Relaxed surfaces of Sr2InTaO6 (P21/c)

Miller indices refer to the conventional cell with roughly a = 5.7 Å, b = 5.8 Å, c = 9.9 Å, beta = 125.2°. A slab's termination, or an adsorbate's site, needn't be the most stable one. Unless it was free, the lattice is the bulk crystal's, which may come from another functional.

A (111) slab (12 In, 72 O, 24 Sr and 12 Ta atoms), relaxed in r2SCAN:
120
Lattice="8.1327 0 0 -0.0516 11.4851 0 0 0 32.4589" pbc="T T F"
O 4.063 0.991 7.984
O 3.975 6.741 7.977
O 8.038 4.538 8.103
O 0.061 10.303 8.135
Sr 6.04 5.87 8.835
Sr 6.127 0.06 8.896
Sr 2.033 5.767 8.944
O 6.217 8.55 8.875
Sr 2.125 11.447 9.004
O 6.255 2.621 9.082
In 4.083 2.698 9.055
In 4.081 8.444 9.06
Ta 0.001 3.079 9.245
O 1.98 3.118 9.165
O 1.936 8.628 9.276
Ta -0.032 8.824 9.251
O 0.217 1.178 10.008
O 8.05 6.906 10.009
O 4.206 10.31 10.223
O 4.374 4.523 10.282
O 3.902 1.615 10.892
O 7.98 3.908 10.894
O 4.238 7.367 10.889
O 7.939 9.665 10.889
O 2.145 5.635 11.552
In 0.047 0.064 11.879
O 6.064 0.273 11.917
Sr 2.054 2.949 11.902
Sr 5.937 2.87 11.908
Ta 4.09 5.705 11.898
In 0.043 5.799 11.893
O 2.1 11.138 11.882
Ta 4.053 11.433 11.891
Sr 2.178 8.572 11.971
Sr 6.115 8.494 12.081
O 6.056 5.761 12.231
O 3.923 4.1 13.075
O 0.216 7.516 13.134
O 4.271 9.832 13.064
O 0.356 1.688 13.218
O 3.786 6.86 13.502
O 3.927 1.056 13.561
O 0.25 4.49 13.655
O 7.905 10.245 13.677
O 6.219 2.808 14.417
Sr 1.944 0.04 14.723
Sr 6.064 0.069 14.703
O 6.191 8.227 14.743
In 4.107 2.823 14.81
Ta 0.031 2.881 14.788
Sr 6.241 5.67 14.82
Ta 0.007 8.625 14.782
In 4.067 8.564 14.809
O 1.961 8.96 14.818
Sr 2.146 5.623 14.902
O 1.988 2.886 15.158
O 7.951 1.265 15.94
O 0.269 6.999 15.923
O 4.316 4.587 16.035
O 4.406 10.238 16.122
O 7.826 4.06 16.337
O 7.917 9.712 16.424
O 4.333 1.549 16.519
O 3.831 7.3 16.536
O 2.111 11.413 17.301
O 2.139 5.339 17.641
Sr 5.991 8.629 17.638
Sr 1.954 8.675 17.557
In -0.008 11.476 17.649
Sr 2.207 2.774 17.735
In 0.033 5.735 17.65
Ta 4.093 5.674 17.677
O 6.042 6.072 17.716
Ta 4.068 11.418 17.671
Sr 6.221 2.745 17.756
O 6.065 0.006 18.042
O 4.328 4.054 18.782
O 3.85 9.809 18.804
O 0.225 1.757 18.898
O 0.314 7.439 18.957
O 3.796 1.126 19.241
O 3.884 6.783 19.325
O 7.962 4.467 19.395
O 0.177 10.199 19.384
O 6.177 8.538 20.228
Sr 6.118 5.805 20.378
O 6.22 2.54 20.542
Sr 1.922 5.727 20.488
In 4.104 2.749 20.58
Ta 0.047 2.866 20.568
O 2 3.161 20.577
In 4.057 8.5 20.566
Ta 0.01 8.594 20.561
Sr 2.046 11.349 20.557
Sr 6.296 11.429 20.551
O 1.955 8.664 20.907
O 0.249 1.199 21.566
O 4.294 4.634 21.57
O 7.995 6.932 21.57
O 4.253 10.39 21.565
O 8.026 3.989 22.236
O 7.858 9.776 22.177
O 3.935 1.636 22.45
O 4.183 7.392 22.45
Ta 4.132 5.475 23.208
O 2.164 5.671 23.183
Ta 4.099 11.22 23.214
O 2.12 11.181 23.294
In 0.069 0.116 23.404
O 6.03 0.193 23.377
In 0.019 5.855 23.398
Sr 1.975 2.852 23.455
Sr 2.067 8.532 23.515
Sr 6.158 2.754 23.563
O 6.015 5.749 23.584
Sr 6.193 8.429 23.624
O 4.039 3.996 24.324
O 4.194 9.761 24.356
O 0.089 1.823 24.475
O 0.125 7.557 24.482

A (11-1) slab (6 In, 36 O, 12 Sr and 6 Ta atoms), relaxed in r2SCAN with the first 20 atoms held:
60
Lattice="8.1178 0 0 0.008 8.1327 0 0 0 26.0547" pbc="T T F"
O 3.764 5.991 11.832
O 0.296 6.163 11.842
O 6.186 7.895 11.766
O 2.123 3.7 11.895
In 0.008 4.045 12.112
Ta 4.067 4.045 12.112
Ta 0.012 8.111 12.112
In 4.071 8.111 12.112
O 6.011 4.389 12.33
O 7.838 1.926 12.383
O 4.37 2.098 12.393
O 1.948 0.194 12.459
Sr 2.044 6.162 14.003
Sr 2.035 2.144 14.051
O 3.783 4.304 14.062
O 7.827 7.82 14.058
Sr 6.099 1.857 14.24
O 0.315 4.313 14.233
O 4.359 7.829 14.229
Sr 6.097 5.971 14.288
O 6.184 4.08 7.751
O 4.009 1.927 7.853
O 0.074 2.119 7.88
O 2.131 8.013 7.873
In 4.082 4.048 8.036
In 0 -0.001 8.063
Ta 4.019 0.035 8.189
Ta 8.036 4.014 8.169
O 5.999 0.022 8.301
O 1.933 4.116 8.262
O 8.079 6.004 8.296
O 4.121 6.18 8.288
Sr 2.026 2.106 9.862
Sr 2.012 6.142 9.885
O 3.791 0.271 10.024
O 7.803 3.805 10.01
Sr 6.064 6.004 10.024
Sr 6.086 1.89 10.12
O 0.291 0.285 10.17
O 4.345 3.79 10.151
O 3.698 1.9 15.948
O 6.194 3.755 15.896
O 2.131 7.716 15.943
O 0.347 2.095 15.952
Ta 0.037 4.036 16.205
In 4.05 4.017 16.227
Ta 4.079 8.087 16.198
In 8.113 8.103 16.211
O 5.998 0.375 16.355
O 7.785 5.978 16.423
O 4.43 6.142 16.406
O 1.954 4.324 16.557
Sr 2.035 2 17.979
Sr 1.96 6.378 18.011
O 3.773 0.103 18.13
Sr 6.117 2.032 18.124
O 7.836 3.815 18.146
Sr 6.049 5.695 18.148
O 0.345 0.149 18.294
O 4.435 3.81 18.318

A (11-3) slab (8 In, 48 O, 16 Sr and 8 Ta atoms), relaxed in r2SCAN with the first 32 atoms held:
80
Lattice="8.1327 0 0 0.0357 11.4964 0 0 0 26.5987" pbc="T T F"
O 1.969 2.89 11.47
Sr 1.968 5.654 11.761
Sr 5.987 5.684 11.799
O 1.986 9.041 11.846
Sr 2.189 0.074 11.929
Ta 0.022 2.879 11.864
In 4.088 2.879 11.864
O 6.226 8.214 11.881
Ta 0.04 8.628 11.864
In 4.106 8.628 11.864
Sr 6.208 0.104 11.967
O 6.207 2.869 12.257
O 0.239 1.26 12.994
O 3.819 4.597 13.146
O 0.387 7.1 13.085
O 4.387 10.329 13.156
O 7.913 9.806 13.443
O 3.745 1.538 13.514
O 0.313 4.041 13.453
O 3.893 7.378 13.604
O 6.058 5.769 14.342
Sr 6.056 8.534 14.632
In 0.026 0.01 14.735
Ta 4.092 0.01 14.735
O 6.039 0.424 14.717
In 0.044 5.759 14.735
Ta 4.11 5.759 14.735
Sr 1.942 8.563 14.67
Sr 2.164 2.984 14.838
Sr 6.278 2.954 14.8
O 2.181 11.093 14.753
O 2.162 5.748 15.128
O 8.082 3.911 7.905
O 0.099 9.656 7.934
O 3.949 7.483 8.045
O 3.941 1.74 8.068
O 5.971 0.037 8.717
Sr 6.141 2.885 8.772
Sr 1.934 2.928 8.892
Sr 6.236 8.701 8.888
O 2.211 5.463 9.022
In 8.144 5.611 8.991
O 6.04 6.03 8.997
Sr 2.049 8.803 8.991
In 8.136 11.362 9.011
Ta 4.107 0.228 9.141
Ta 4.078 5.998 9.123
O 2.169 11.495 9.229
O 4.232 9.839 9.986
O 4.388 4.142 10.074
O 7.901 1.703 10.205
O 0.27 7.424 10.22
O 4.287 1.072 10.783
O 7.959 4.521 10.822
O 3.9 6.838 10.77
O 7.852 10.198 10.762
O 0.232 1.8 15.829
O 4.306 4.117 15.777
O 7.978 7.566 15.815
O 4.448 9.936 15.837
O 3.862 1.214 16.379
O 4.364 6.935 16.394
O 7.877 4.496 16.524
O 8.068 10.295 16.612
O 1.998 8.64 17.369
Ta 0.054 2.64 17.475
Ta 8.158 8.41 17.458
O 6.225 2.608 17.602
In 4.12 3.027 17.608
O 1.921 3.175 17.577
In 4.164 8.773 17.588
Sr 2.118 11.332 17.608
Sr 2.197 5.71 17.706
Sr 6.064 11.434 17.711
Sr 6.124 5.753 17.827
O 6.293 8.601 17.881
O 0.19 6.898 18.53
O 0.183 1.155 18.554
O 4.182 4.727 18.693
O 4.068 10.479 18.664

A (001) slab (4 In, 24 O, 8 Sr and 4 Ta atoms), relaxed in r2SCAN with the first 15 atoms held:
40
Lattice="5.7352 0 0 0 5.7661 0 0 0 29.9965" pbc="T T F"
O 2.479 2.792 11.931
O 4.444 1.693 13.588
O 4.053 4.461 13.57
In 0.011 0 13.874
Ta 2.879 2.883 13.874
O 1.705 1.305 14.179
O 1.314 4.073 14.16
O 3.279 2.974 15.818
Sr 0.048 2.715 15.901
Sr 2.848 5.598 15.907
O 5.352 0.091 15.989
O 1.582 1.19 17.647
O 1.191 4.188 17.628
Ta 0.017 0 17.933
In 2.885 2.883 17.933
O 3.201 3.042 7.698
O 5.397 0.123 7.872
Sr 5.59 2.695 7.957
Sr 2.948 5.502 7.955
O 1.641 1.093 9.576
O 1.092 4.111 9.56
In 2.849 2.856 9.782
Ta 0.015 5.753 9.8
O 4.629 1.629 10.092
O 4.116 4.635 10.066
O 0.38 5.669 11.77
Sr 2.896 0.173 11.867
Sr 5.71 3.063 11.874
O 4.183 4.575 18.247
O 4.57 1.582 18.258
O 0.407 5.704 19.882
O 2.496 2.88 20.031
Sr 2.924 0.087 20.09
Sr 5.678 3.006 20.07
O 4.294 1.576 21.756
O 4.233 4.317 21.769
Ta 2.799 2.921 21.87
In 0.038 0.046 21.996
O 1.57 1.495 22.218
O 1.497 4.273 22.205

A (21-5) slab (12 In, 72 O, 24 Sr and 12 Ta atoms), relaxed in r2SCAN with the first 48 atoms held:
120
Lattice="11.4965 0 0 -2.9172 12.5449 0 0 0 26.9241" pbc="T T F"
O 7.237 12.497 11.423
O -0.029 5.764 11.499
O 1.58 12.35 11.482
In -0.025 7.917 11.601
In 5.723 7.917 11.601
O 9.866 3.483 11.72
O -0.021 10.069 11.703
O 4.209 3.337 11.779
Sr 2.743 10.012 11.988
Sr 8.661 9.742 12.096
O 6.13 9.986 12.069
O 1.15 3.315 12.151
O 6.913 3.853 12.267
Ta -0.038 11.875 12.531
Ta 5.71 11.875 12.531
O 7.425 7.352 12.796
O 1.691 7.89 12.912
O 8.208 1.22 12.994
Sr 5.677 1.464 12.966
Sr 0.098 1.193 13.075
O 4.472 7.722 13.343
O -1.367 7.869 13.284
O 2.863 1.136 13.36
In 2.867 3.289 13.462
In 8.615 3.289 13.462
O 2.871 5.441 13.564
O 4.184 11.253 13.64
O -1.656 11.4 13.581
Sr 5.635 5.384 13.849
O 9.022 5.358 13.93
Sr 0.056 5.114 13.958
O 1.125 11.232 14.012
O 6.888 11.77 14.129
Ta 2.854 7.247 14.393
Ta 8.602 7.247 14.393
O 10.317 2.724 14.657
O 4.583 3.262 14.773
Sr 5.652 9.38 14.828
Sr 0.073 9.11 14.937
O 8.183 9.137 14.855
O 1.524 3.241 15.146
O 7.364 3.094 15.205
O 2.837 9.053 15.221
In 2.842 11.205 15.323
In 8.59 11.205 15.323
O 5.763 0.813 15.426
O 1.236 6.772 15.442
O 7.076 6.625 15.501
O 8.257 7.5 7.594
O 2.35 6.938 7.694
O 4.627 8.54 8
O -0.952 8.973 8.062
In 3.008 5.124 8.2
Sr 6.253 6.588 8.394
Sr -0.129 6.651 8.427
O 9.514 0.266 8.635
O 3.993 0.445 8.733
O 4.684 4.354 8.855
Ta 3 8.54 8.885
Ta 8.87 8.691 8.855
O 2.596 10.36 9.032
Sr 0.048 10.871 9.23
O 10.296 4.614 9.287
Sr 5.852 10.592 9.266
O 8.573 10.563 9.3
Sr 8.737 2.342 9.615
O 1.65 4.526 9.557
O 7.286 4.641 9.635
In 11.266 0.122 9.688
In 5.7 0.113 9.751
O 0.186 2.172 9.825
O 1.33 7.945 9.917
O 7.06 8.304 9.919
Sr 2.8 2.022 10.161
O 6.237 2.122 10.195
O -1.768 7.825 10.335
O 3.871 8.267 10.535
Ta -0.059 3.927 10.628
Ta 5.831 3.989 10.65
O 4.417 11.863 10.902
O -1.231 12.457 10.982
O 5.289 5.855 11.164
Sr 8.741 5.76 11.25
Sr 2.718 6.052 11.308
Sr 8.563 0.886 15.488
Sr 2.914 0.578 15.794
O 0.305 0.709 15.821
O 4.072 6.7 15.943
O 9.813 7.128 16.032
Ta 0.052 2.669 16.325
Ta 5.653 2.654 16.272
O -1.106 10.861 16.405
O 4.742 11.295 16.452
O -0.434 4.549 16.69
Sr 8.56 4.773 16.705
O 1.552 10.95 17.024
O 5.553 4.392 17.077
O 7.383 10.891 17.124
Sr 2.874 4.263 17.212
In 0.199 6.491 17.239
In 5.796 6.489 17.193
O 4.187 2.002 17.286
O 9.847 2.128 17.383
Sr 8.344 8.491 17.599
O 5.616 8.791 17.62
Sr 2.838 8.425 17.716
O 1.159 2.336 17.781
O 0.326 8.587 17.777
O 6.848 1.831 17.866
Ta -0.262 10.408 18.035
Ta 5.542 10.665 18.008
O 1.944 6.203 18.248
O 7.495 6.374 18.27
Sr -2.655 12.517 18.459
Sr 5.194 0.066 18.595
In 8.563 1.413 18.726
O -1.865 10.069 18.899
O 3.963 10.659 18.979
O 0.011 12.002 18.99
O 6.355 12.159 19.212

A (013) slab (10 In, 60 O, 20 Sr and 10 Ta atoms), relaxed in r2SCAN with the first 34 atoms held:
100
Lattice="5.7352 0 0 -0.0113 19.1083 0 0 0 27.4991" pbc="T T F"
In 2.873 0.886 11.769
In 0 10.44 11.769
O 1.179 2.197 12.048
O 4.433 12.094 12.229
Sr 0.037 6.816 12.307
O 3.268 7.087 12.342
O 0.394 16.476 12.265
Sr 2.899 16.676 12.45
O 1.694 11.492 12.599
O 4.176 2.296 12.747
Ta 0.006 3.496 12.994
Ta 2.868 13.05 12.994
O 1.571 4.695 13.241
O 4.041 14.607 13.388
Sr 2.837 9.424 13.537
O 2.468 19.013 13.645
Sr 5.71 0.175 13.68
O 5.341 9.624 13.723
O 1.303 14.006 13.758
O 4.567 4.794 13.94
In 2.873 6.105 14.219
In 0 15.66 14.219
O 1.179 7.416 14.497
O 0.406 2.587 14.714
O 4.433 17.313 14.679
Sr 0.037 12.036 14.757
O 3.268 12.307 14.792
Sr 2.91 2.787 14.9
O 1.694 16.712 15.049
O 4.176 7.516 15.197
Ta 0.006 8.715 15.443
Ta 2.868 18.27 15.443
O 1.571 9.915 15.69
O 4.053 0.719 15.838
O 5.452 11.01 7.206
O 2.743 1.326 7.251
O 4.349 4.01 8.13
O 1.691 13.356 8.134
Ta 2.93 2.808 8.277
Ta 0.111 12.378 8.31
Sr 2.9 18.306 8.64
O 1.32 3.603 8.787
Sr 0.014 8.932 8.76
O 2.462 8.853 8.866
O 5.31 18.44 8.882
O 4.397 13.359 8.97
In 5.698 5.192 9.313
In 2.798 14.737 9.362
O 1.384 16.257 9.494
O 4.5 6.878 9.653
O 0.455 11.336 9.82
O 3.323 1.97 9.895
Sr 0.044 1.566 9.998
O 1.647 6.297 10.066
Sr 2.909 11.305 10.118
O 4.256 16.105 10.138
Ta 2.864 7.836 10.399
Ta 0.02 17.397 10.412
O 1.574 18.697 10.684
O 4.181 9.356 10.841
O 2.407 13.742 11.14
O 5.33 4.351 11.191
Sr 2.853 4.38 11.288
O 1.372 8.835 11.293
Sr 5.667 14.138 11.404
O 4.551 18.673 11.425
O 2.43 5.059 16.03
Sr 2.834 14.694 16.063
O 1.321 0.123 16.164
Sr 5.712 5.369 16.152
O 5.374 14.913 16.192
O 4.573 10.03 16.365
In 5.707 1.73 16.687
In 2.824 11.345 16.679
O 1.132 12.71 16.881
O 4.395 3.452 17.077
O 0.502 7.812 17.136
O 3.336 17.502 17.192
O 1.616 2.864 17.429
O 4.067 12.891 17.519
Sr 3.02 8.235 17.58
Sr 0.116 17.525 17.617
Ta 2.843 4.362 17.956
Ta 5.68 13.95 17.956
O 3.975 5.942 18.213
O 1.635 14.99 18.306
Sr 2.848 0.846 18.467
O 5.325 0.922 18.575
Sr 5.728 10.523 18.578
O 2.494 10.569 18.587
O 1.141 5.276 18.71
O 4.572 15.313 18.919
In 5.683 6.902 19.022
In 2.917 16.483 19.041
Sr 5.646 3.146 19.436
O 3.232 3.378 19.527
O 0.236 12.822 19.489
Sr 2.678 12.855 19.499
O 1.793 18.004 19.538
O 4.819 8.548 19.608
